Relaxed crystal structures

Ir3AsSe7 (R3), relaxed in r2SCAN+rVV10:
{"group": "R3", "cell": {"a": 8.476, "c": 10.267}, "sites": [["Ir", "9b", 0.5021, 0.0041, 0.5], ["As", "3a", 0, 0, 0.1222], ["Se", "3a", 0, 0, 0.8843], ["Se", "9b", 0.0106, 0.2558, 0.3741], ["Se", "9b", 0.9881, 0.7425, 0.6281]]}

Rh3AsSe7 (R3), relaxed in r2SCAN+rVV10:
{"group": "R3", "cell": {"a": 8.463, "c": 10.274}, "sites": [["Rh", "9b", 0.5021, 0.0042, 0.5], ["As", "3a", 0, 0, 0.1208], ["Se", "3a", 0, 0, 0.8845], ["Se", "9b", 0.0116, 0.2561, 0.3736], ["Se", "9b", 0.9869, 0.7415, 0.6285]]}
